Relaxed crystal structures

TaNbO4 (C2/m), relaxed in HSE06:
{"group": "C2/m", "cell": {"a": 13.167, "b": 3.891, "c": 6.73, "beta": 110.2}, "sites": [["Nb", "4i", 0.1962, 0, 0.2672], ["Ta", "4i", 0.0929, 0, 0.659], ["O", "4i", 0.0579, 0, 0.3337], ["O", "4i", 0.1432, 0, 0.984], ["O", "4i", 0.2579, 0, 0.6439], ["O", "4i", 0.3708, 0, 0.3276]]}

TaNbO4 (I41md), relaxed in HSE06:
{"group": "I4_1md", "cell": {"a": 6.925, "c": 5.876}, "sites": [["Nb", "4a", 0, 0, 0], ["Ta", "4a", 0, 0, 0.4608], ["O", "8b", 0, 0.2085, 0.7145], ["O", "8b", 0, 0.2204, 0.2218]]}

TaBr4Cl (P-1), relaxed in HSE06:
{"group": "P-1", "cell": {"a": 7.368, "b": 7.728, "c": 10.175, "alpha": 110.68, "beta": 89.88, "gamma": 116.1}, "sites": [["Ta", "2i", 0.0927, 0.2086, 0.2154], ["Br", "2i", 0.113, 0.6459, 0.8502], ["Br", "2i", 0.2133, 0.1722, 0.9593], ["Br", "2i", 0.2771, 0.0175, 0.2371], ["Br", "2i", 0.3926, 0.5466, 0.3264], ["Cl", "2i", 0.0645, 0.8298, 0.598]]}
